Relaxed structures: Fm-3m PbS(110) on Cmcm AgCuS(010)

4 cells of PbS(110) on 3 of AgCuS(010), with [1-10] along [001]; the film is strained by −0.7% and −3.5% in the plane and +2.6% along its normal. The learned potential PET-MAD placed the film on the substrate, for up to three pairs of terminations. DFT then relaxed up to 6 Å on each side of the interface, with the rest of the substrate held and the rest of the film rigid, and the same atoms of each slab alone.

The interface (42 Ag, 42 Cu, 44 Pb and 86 S atoms), relaxed in r2SCAN+rVV10:
214
Lattice="0 8.1124 0 -11.8018 0 0 0 0 60.48" pbc="T T F"
S -11.789 6.081 7.045
S -7.855 6.081 7.045
S -3.921 6.081 7.045
Cu -9.822 6.078 8.102
Cu -5.888 6.078 8.102
Cu -1.954 6.078 8.102
Ag -11.788 4.114 8.465
Ag -7.854 4.114 8.465
Ag -3.92 4.114 8.465
Ag -11.794 8.044 8.469
Ag -7.86 8.044 8.469
Ag -3.926 8.044 8.469
Cu -9.829 2.011 8.996
Cu -5.895 2.011 8.996
Cu -1.961 2.011 8.996
S -11.797 2.028 9.751
S -7.863 2.028 9.751
S -3.929 2.028 9.751
S -9.827 6.084 10.446
S -5.893 6.084 10.446
S -1.959 6.084 10.446
Cu -11.794 6.078 11.526
Cu -7.86 6.078 11.526
Cu -3.926 6.078 11.526
Ag -9.828 4.082 11.848
Ag -5.894 4.082 11.848
Ag -1.96 4.082 11.848
Ag -9.835 8.078 11.863
Ag -5.902 8.078 11.863
Ag -1.968 8.078 11.863
Cu -7.869 2.024 12.074
Cu -3.935 2.024 12.074
Cu -0.001 2.024 12.074
S -9.835 2.028 13.167
S -5.901 2.028 13.167
S -1.967 2.028 13.167
S -7.868 6.084 13.804
S -3.934 6.084 13.804
S 0 6.084 13.804
Cu -9.835 6.084 14.889
Cu -5.901 6.084 14.889
Cu -1.967 6.084 14.889
Ag -7.868 0 15.165
Ag -3.934 0 15.165
Ag 0 0 15.165
Ag -7.868 4.056 15.165
Ag -3.934 4.056 15.165
Ag 0 4.056 15.165
Cu -9.835 2.028 15.441
Cu -5.901 2.028 15.441
Cu -1.967 2.028 15.441
S -7.868 2.028 16.526
S -3.934 2.028 16.526
S 0 2.028 16.526
S -9.835 6.084 17.163
S -5.901 6.084 17.163
S -1.967 6.084 17.163
Cu -7.868 6.084 18.248
Cu -3.934 6.084 18.248
Cu 0 6.084 18.248
Ag -9.835 0 18.524
Ag -5.901 0 18.524
Ag -1.967 0 18.524
Ag -9.835 4.056 18.524
Ag -5.901 4.056 18.524
Ag -1.967 4.056 18.524
Cu -7.868 2.028 18.8
Cu -3.934 2.028 18.8
Cu 0 2.028 18.8
S -9.835 2.028 19.885
S -5.901 2.028 19.885
S -1.967 2.028 19.885
S -7.868 6.084 20.522
S -3.934 6.084 20.522
S 0 6.084 20.522
Cu -9.835 6.084 21.607
Cu -5.901 6.084 21.607
Cu -1.967 6.084 21.607
Ag -7.868 0 21.883
Ag -3.934 0 21.883
Ag 0 0 21.883
Ag -7.868 4.056 21.883
Ag -3.934 4.056 21.883
Ag 0 4.056 21.883
Cu -9.835 2.028 22.159
Cu -5.901 2.028 22.159
Cu -1.967 2.028 22.159
S -7.868 2.028 23.244
S -3.934 2.028 23.244
S 0 2.028 23.244
S -9.835 6.084 23.881
S -5.901 6.084 23.881
S -1.967 6.084 23.881
Cu -3.934 6.09 24.939
Cu -7.867 6.072 24.975
Cu -0.001 6.104 24.972
Ag -9.822 0.033 25.152
Ag -5.915 0.034 25.189
Ag -1.972 0.043 25.171
Ag -9.848 4.029 25.158
Ag -5.901 4.024 25.187
Ag -1.962 4.032 25.203
Cu -7.85 2.033 25.519
Cu -3.938 2.031 25.538
Cu -0.023 2.028 25.519
S -9.838 2.03 26.523
S -5.905 2.033 26.609
S -1.97 2.026 26.608
S -3.942 6.1 27.247
S -7.861 6.053 27.288
S -0.019 6.137 27.283
Cu -9.842 6.09 28.059
Cu -5.894 6.091 28.103
Cu -1.987 6.087 28.094
Ag -3.939 0.048 28.521
Ag -3.946 4.031 28.509
Ag -11.787 4.104 28.621
Ag -7.894 8.083 28.631
Cu -9.839 2.042 28.772
Ag -7.863 4.133 28.804
Ag -0.006 8.069 28.777
Cu -5.956 2.018 28.93
Cu -1.928 2.059 28.929
S -7.941 2 29.917
S -3.941 2.044 29.885
S -11.743 2.079 29.912
Pb -10.042 4.121 31.991
S -6.791 4.19 32.046
Pb -9.663 8.09 31.994
Pb -4.061 4.182 32.105
S -0.975 4.189 32.137
S -6.918 8.02 32.146
Pb -3.837 8.028 32.111
S -1.102 8.024 32.059
S -9.85 2.05 33.801
S -3.949 2.05 33.89
Pb -1.004 2.031 33.911
Pb -6.892 2.069 33.907
S -9.85 6.104 33.986
Pb -6.907 6.08 34.097
Pb -0.99 6.127 34.098
S -3.949 6.102 34.188
Pb -9.883 0.02 36.362
Pb -3.992 0.026 36.367
S -6.813 0.052 36.361
S -0.896 0.056 36.391
S -6.97 4.042 36.396
S -1.054 4.047 36.368
Pb -9.805 4.078 36.366
Pb -3.895 4.072 36.37
S -9.839 2.049 38.435
Pb -6.889 2.049 38.435
S -3.938 2.049 38.435
Pb -0.988 2.049 38.435
S -9.839 6.105 38.435
Pb -6.889 6.105 38.435
S -3.938 6.105 38.435
Pb -0.988 6.105 38.435
Pb -9.839 0.021 40.592
S -6.889 0.021 40.592
Pb -3.938 0.021 40.592
S -0.988 0.021 40.592
Pb -9.839 4.077 40.592
S -6.889 4.077 40.592
Pb -3.938 4.077 40.592
S -0.988 4.077 40.592
S -9.839 2.049 42.748
Pb -6.889 2.049 42.748
S -3.938 2.049 42.748
Pb -0.988 2.049 42.748
S -9.839 6.105 42.748
Pb -6.889 6.105 42.748
S -3.938 6.105 42.748
Pb -0.988 6.105 42.748
Pb -9.839 0.021 44.905
S -6.889 0.021 44.905
Pb -3.938 0.021 44.905
S -0.988 0.021 44.905
Pb -9.839 4.077 44.905
S -6.889 4.077 44.905
Pb -3.938 4.077 44.905
S -0.988 4.077 44.905
S -9.839 2.049 47.062
Pb -6.889 2.049 47.062
S -3.938 2.049 47.062
Pb -0.988 2.049 47.062
S -9.839 6.105 47.062
Pb -6.889 6.105 47.062
S -3.938 6.105 47.062
Pb -0.988 6.105 47.062
Pb -9.864 0.021 49.125
S -6.832 0.02 49.106
Pb -3.963 0.021 49.125
S -0.931 0.02 49.106
Pb -9.864 4.077 49.125
S -6.832 4.076 49.106
Pb -3.963 4.077 49.125
S -0.931 4.076 49.106
Pb -6.903 2.049 51.493
Pb -1.002 2.049 51.493
Pb -6.903 6.105 51.493
Pb -1.002 6.105 51.493
S -9.877 2.051 51.564
S -3.976 2.051 51.564
S -9.877 6.107 51.564
S -3.976 6.107 51.564
S -7.015 0.023 53.388
S -1.114 0.023 53.388
S -7.015 4.079 53.388
S -1.114 4.079 53.388
Pb -9.697 0.023 53.454
Pb -3.796 0.023 53.454
Pb -9.697 4.08 53.454
Pb -3.796 4.08 53.454

The strained slab of Fm-3m PbS(110) alone (44 Pb and 44 S atoms), relaxed in r2SCAN+rVV10:
88
Lattice="0 8.1124 0 -11.8018 0 0 0 0 34.56" pbc="T T F"
Pb -9.957 0.023 6.601
S -6.768 0.023 6.645
Pb -4.056 0.023 6.599
S -0.867 0.023 6.644
Pb -9.607 4.078 6.592
S -6.927 4.078 6.637
Pb -3.707 4.078 6.591
S -1.026 4.078 6.636
S -9.782 2.05 8.482
Pb -6.837 2.051 8.542
S -3.881 2.051 8.481
Pb -0.936 2.051 8.54
S -9.781 6.106 8.481
Pb -6.836 6.106 8.54
S -3.88 6.107 8.48
Pb -0.935 6.106 8.539
Pb -9.765 0.021 10.902
S -6.996 0.021 10.917
Pb -3.864 0.021 10.901
S -1.095 0.022 10.916
Pb -9.808 4.078 10.918
S -6.927 4.078 10.93
Pb -3.907 4.078 10.916
S -1.026 4.078 10.93
S -9.839 2.049 12.972
Pb -6.889 2.049 12.972
S -3.938 2.049 12.972
Pb -0.988 2.049 12.972
S -9.839 6.106 12.972
Pb -6.889 6.106 12.972
S -3.938 6.106 12.972
Pb -0.988 6.106 12.972
Pb -9.839 0.021 15.128
S -6.889 0.021 15.128
Pb -3.938 0.021 15.128
S -0.988 0.021 15.128
Pb -9.839 4.077 15.128
S -6.889 4.077 15.128
Pb -3.938 4.077 15.128
S -0.988 4.077 15.128
S -9.839 2.049 17.285
Pb -6.889 2.049 17.285
S -3.938 2.049 17.285
Pb -0.988 2.049 17.285
S -9.839 6.106 17.285
Pb -6.889 6.106 17.285
S -3.938 6.106 17.285
Pb -0.988 6.106 17.285
Pb -9.839 0.021 19.441
S -6.889 0.021 19.441
Pb -3.938 0.021 19.441
S -0.988 0.021 19.441
Pb -9.839 4.077 19.441
S -6.889 4.077 19.441
Pb -3.938 4.077 19.441
S -0.988 4.077 19.441
S -9.839 2.049 21.598
Pb -6.889 2.049 21.598
S -3.938 2.049 21.598
Pb -0.988 2.049 21.598
S -9.839 6.106 21.598
Pb -6.889 6.106 21.598
S -3.938 6.106 21.598
Pb -0.988 6.106 21.598
S -6.832 0.021 23.642
S -0.931 0.021 23.642
S -6.832 4.077 23.642
S -0.931 4.077 23.642
Pb -9.864 0.022 23.661
Pb -3.963 0.022 23.661
Pb -9.864 4.078 23.661
Pb -3.963 4.078 23.661
Pb -6.902 2.05 26.029
Pb -1.002 2.05 26.029
Pb -6.902 6.106 26.029
Pb -1.002 6.106 26.029
S -9.877 2.052 26.1
S -3.976 2.052 26.1
S -9.877 6.108 26.1
S -3.976 6.108 26.1
S -7.015 0.024 27.924
S -1.114 0.024 27.924
S -7.015 4.08 27.924
S -1.114 4.08 27.924
Pb -9.697 0.024 27.991
Pb -3.796 0.024 27.991
Pb -9.697 4.08 27.991
Pb -3.796 4.08 27.991
